Relaxed structures: I-42m Cu2HgGeS4(001) on Fm-3m Ba2MgWO6(100)

1 cell of Cu2HgGeS4(001) on 1 of Ba2MgWO6(100), with [100] along [011]; the film is strained by +4.0% and +4.0% in the plane and −5.6% along its normal. The learned potential PET-MAD placed the film on the substrate, for up to three pairs of terminations. DFT then relaxed up to 6 Å on each side of the interface, with the rest of the substrate held and the rest of the film rigid, and the same atoms of each slab alone.

The interface (10 Ba, 10 Cu, 5 Ge, 5 Hg, 5 Mg, 30 O, 20 S and 5 W atoms), relaxed in r2SCAN+rVV10:
90
Lattice="5.7104 0 0 0 5.7104 0 0 0 57.6" pbc="T T F"
O 1.333 1.329 7.007
O 4.382 1.331 7.014
Mg 2.857 2.856 7.026
O 1.334 4.377 7.013
O 4.381 4.378 7.011
W 0.002 5.709 7.188
Ba 2.858 0.002 8.967
Ba 0.002 2.855 8.97
O 0.004 5.709 9.018
O 2.855 2.853 9.11
W 2.855 2.855 11.045
O 1.493 1.492 11.051
O 4.216 1.49 11.052
O 1.493 4.217 11.052
O 4.219 4.215 11.05
Mg 5.71 5.71 11.1
O 2.855 2.855 12.981
Ba 2.855 0 13.07
Ba 0 2.855 13.07
O 0 0 13.158
W 0 0 15.089
O 1.365 1.365 15.089
O 4.346 1.365 15.089
Mg 2.855 2.855 15.089
O 1.365 4.346 15.089
O 4.346 4.346 15.089
O 0 0 17.019
Ba 2.855 0 17.108
Ba 0 2.855 17.108
O 2.855 2.855 17.196
Mg 0 0 19.126
O 1.49 1.49 19.126
O 4.22 1.49 19.126
W 2.855 2.855 19.126
O 1.49 4.22 19.126
O 4.22 4.22 19.126
Ba 2.856 0 21.14
Ba 0 2.856 21.136
O 2.856 2.855 21.055
O 0 0 21.236
W 0.001 0.001 23.178
O 1.363 1.369 23.174
O 4.346 1.368 23.183
Mg 2.856 2.856 23.209
O 1.367 4.344 23.183
O 4.35 4.342 23.175
O 0.002 0.001 25.074
Ba 0.003 2.856 25.146
Ba 2.857 0.001 25.174
O 2.853 2.856 25.291
Cu 2.865 2.855 27.186
S 1.617 1.258 28.121
S 4.125 4.442 28.118
Hg 0.018 2.854 29.445
Ge 2.873 5.706 29.499
S 4.165 1.282 30.835
S 1.585 4.418 30.836
Cu 2.875 2.85 31.939
Cu 0.019 5.706 31.94
S 1.299 1.567 33.053
S 4.45 4.133 33.051
Ge 0.02 2.85 34.408
Hg 2.874 5.704 34.409
S 4.445 1.572 35.761
S 1.301 4.13 35.762
Cu 2.873 2.852 36.873
Cu 0.018 5.708 36.871
S 1.595 1.278 37.98
S 4.154 4.422 37.981
Hg 0.019 2.849 39.337
Ge 2.875 5.705 39.336
S 4.156 1.275 40.69
S 1.59 4.427 40.69
Cu 2.873 2.852 41.799
Cu 0.018 5.707 41.801
S 1.299 1.567 42.91
S 4.45 4.133 42.908
Ge 0.02 2.85 44.264
Hg 2.874 5.704 44.266
S 4.445 1.572 45.618
S 1.301 4.13 45.619
Cu 2.874 2.855 46.732
Cu 0.018 5.707 46.721
S 1.583 1.286 47.817
S 4.17 4.416 47.824
Ge 2.874 5.707 49.155
Hg 0.021 2.845 49.304
S 4.181 1.182 50.567
Cu 2.861 2.851 50.643
S 1.555 4.532 50.565

The strained slab of I-42m Cu2HgGeS4(001) alone (10 Cu, 5 Ge, 5 Hg and 20 S atoms), relaxed in r2SCAN+rVV10:
40
Lattice="5.7104 0 0 0 5.7104 0 0 0 35.84" pbc="T T F"
Cu 2.874 2.854 6.591
S 1.567 1.177 6.671
S 4.185 4.527 6.671
Hg 0.022 2.854 7.965
Ge 2.877 5.709 8.085
S 4.168 1.281 9.426
S 1.589 4.425 9.426
Cu 2.878 2.852 10.522
Cu 0.023 5.708 10.535
S 1.303 1.569 11.639
S 4.454 4.136 11.637
Ge 0.024 2.852 12.993
Hg 2.878 5.707 12.995
S 4.448 1.574 14.347
S 1.305 4.132 14.348
Cu 2.877 2.854 15.459
Cu 0.021 5.71 15.456
S 1.599 1.28 16.565
S 4.158 4.425 16.567
Hg 0.022 2.851 17.923
Ge 2.879 5.707 17.922
S 4.16 1.277 19.276
S 1.593 4.43 19.275
Cu 2.876 2.855 20.385
Cu 0.022 5.71 20.387
S 1.303 1.569 21.495
S 4.454 4.136 21.494
Ge 0.024 2.852 22.85
Hg 2.878 5.707 22.851
S 4.448 1.574 24.203
S 1.305 4.132 24.204
Cu 2.877 2.857 25.318
Cu 0.021 5.709 25.306
S 1.586 1.288 26.402
S 4.173 4.418 26.409
Ge 2.877 5.709 27.741
Hg 0.024 2.847 27.89
S 4.184 1.185 29.152
Cu 2.864 2.854 29.229
S 1.559 4.534 29.151

The interface (10 Ba, 10 Cu, 5 Ge, 5 Hg, 5 Mg, 30 O, 20 S and 5 W atoms), relaxed in r2SCAN+rVV10:
90
Lattice="5.7104 0 0 0 5.7104 0 0 0 57.6" pbc="T T F"
O 5.702 5.709 7.098
Ba 2.865 0.004 7.282
Ba 0.002 2.854 7.281
O 2.856 2.852 7.31
Mg 0 0 9.142
O 1.496 1.495 9.236
O 4.215 1.493 9.238
W 2.856 2.856 9.241
O 1.496 4.214 9.235
O 4.217 4.213 9.234
O 2.856 2.855 11.173
Ba 2.857 0.002 11.269
Ba 0 2.856 11.269
O 0.001 5.708 11.361
W 0 0 13.283
O 1.365 1.365 13.283
O 4.346 1.365 13.283
Mg 2.855 2.855 13.283
O 1.365 4.346 13.283
O 4.346 4.346 13.283
O 0 0 15.213
Ba 2.855 0 15.302
Ba 0 2.855 15.302
O 2.855 2.855 15.391
Mg 0 0 17.321
O 1.49 1.49 17.321
O 4.22 1.49 17.321
W 2.855 2.855 17.321
O 1.49 4.22 17.321
O 4.22 4.22 17.321
Ba 2.855 0 19.34
Ba 0 2.855 19.34
O 2.855 2.855 19.251
O 0 0 19.429
Mg 2.851 2.853 21.327
W 0.005 0.001 21.361
O 1.364 1.365 21.356
O 4.347 1.362 21.372
O 1.364 4.347 21.353
O 4.348 4.347 21.358
O 0.017 5.702 23.292
O 2.839 2.888 23.437
Ba 5.687 2.868 23.42
Ba 2.867 5.682 23.419
O 1.502 1.485 25.295
W 2.808 2.794 25.293
O 4.237 4.237 25.343
Mg 0.022 0.035 25.377
O 4.202 1.54 25.364
O 1.546 4.182 25.481
Cu 4.095 4.197 27.268
S 5.423 0.082 28.07
S 2.789 2.639 28.099
Ge 4.151 1.379 29.389
Hg 1.281 4.289 29.402
S 5.43 2.653 30.741
S 2.883 0.107 30.761
Cu 1.294 1.383 31.856
Cu 4.157 4.227 31.858
S 2.575 2.952 32.967
S 0.016 5.519 32.965
Hg 4.15 1.379 34.323
Ge 1.296 4.235 34.322
S 0.01 2.957 35.675
S 2.577 5.515 35.676
Cu 1.293 1.382 36.785
Cu 4.149 4.237 36.787
S 5.43 0.097 37.895
S 2.871 2.663 37.894
Ge 4.151 1.38 39.25
Hg 1.295 4.234 39.251
S 2.865 0.102 40.603
S 5.432 2.66 40.604
Cu 1.294 1.382 41.715
Cu 4.148 4.237 41.713
S 2.575 2.952 42.824
S 0.016 5.519 42.822
Hg 4.15 1.379 44.179
Ge 1.296 4.235 44.178
S 0.01 2.957 45.532
S 2.577 5.515 45.533
Cu 1.294 1.382 46.635
Cu 4.15 4.24 46.646
S 5.445 0.091 47.737
S 2.858 2.671 47.73
Ge 4.149 1.381 49.069
Hg 1.297 4.23 49.218
S 2.831 0.206 50.479
S 5.456 2.567 50.481
Cu 4.136 4.236 50.557

The interface (10 Ba, 10 Cu, 5 Ge, 5 Hg, 5 Mg, 30 O, 20 S and 5 W atoms), relaxed in r2SCAN+rVV10:
90
Lattice="5.7104 0 0 0 5.7104 0 0 0 60.48" pbc="T T F"
O 2.858 2.857 7.602
Ba 5.708 2.857 7.737
W 2.856 2.855 9.428
O 1.432 1.504 9.492
O 4.282 1.503 9.494
O 1.432 4.206 9.494
O 4.281 4.206 9.493
Mg 0.001 0 9.722
O 2.857 2.855 11.417
Ba 2.855 0 11.491
Ba 0 2.856 11.578
O 0 5.708 11.682
W 0 0 13.597
O 1.365 1.365 13.597
O 4.346 1.365 13.597
Mg 2.855 2.855 13.597
O 1.365 4.346 13.597
O 4.346 4.346 13.597
O 0 0 15.527
Ba 2.855 0 15.616
Ba 0 2.855 15.616
O 2.855 2.855 15.705
Mg 0 0 17.635
O 1.49 1.49 17.635
O 4.22 1.49 17.635
W 2.855 2.855 17.635
O 1.49 4.22 17.635
O 4.22 4.22 17.635
O 2.855 2.855 19.565
O 0 0 19.742
Ba 2.855 0 19.654
Ba 0 2.855 19.654
W 0 0 21.673
O 1.365 1.365 21.673
O 4.346 1.365 21.673
Mg 2.855 2.855 21.673
O 1.365 4.346 21.673
O 4.346 4.346 21.673
O -0.001 -0.001 23.593
Ba 0 2.855 23.691
Ba 2.855 0 23.783
O 2.856 2.855 23.849
Mg 0 0 25.555
O 1.446 1.504 25.752
O 4.267 1.509 25.768
W 2.855 2.855 25.795
O 1.444 4.201 25.767
O 4.264 4.205 25.756
Ba 0.001 2.855 27.589
O 2.85 2.851 27.677
Cu 2.844 2.779 29.593
S 1.239 1.492 30.403
S 4.467 4.032 30.436
Hg 2.833 5.618 31.717
Ge 5.709 2.751 31.801
S 4.423 1.454 33.126
S 1.294 4.035 33.131
Cu 2.86 2.744 34.237
Cu 0.003 5.602 34.233
S 1.574 1.171 35.346
S 4.14 4.323 35.344
Hg 0.001 2.746 36.702
Ge 2.857 5.603 36.701
S 4.137 1.173 38.055
S 1.579 4.317 38.054
Cu 2.859 2.745 39.166
Cu 0.004 5.6 39.164
S 1.285 1.468 40.273
S 4.429 4.027 40.274
Ge 0.002 2.747 41.629
Hg 2.856 5.602 41.63
S 4.434 1.462 42.983
S 1.282 4.029 42.983
Cu 2.859 2.745 44.092
Cu 0.004 5.601 44.095
S 1.574 1.171 45.203
S 4.14 4.323 45.201
Hg 0.001 2.746 46.559
Ge 2.857 5.603 46.558
S 4.137 1.173 47.912
S 1.579 4.317 47.911
Cu 2.861 2.746 49.025
Cu 0.003 5.601 49.014
S 1.292 1.455 50.11
S 4.423 4.042 50.117
Ge 0.003 2.746 51.448
Hg 2.852 5.604 51.598
S 4.538 1.427 52.859
Cu 2.858 2.733 52.936
S 1.189 4.053 52.86
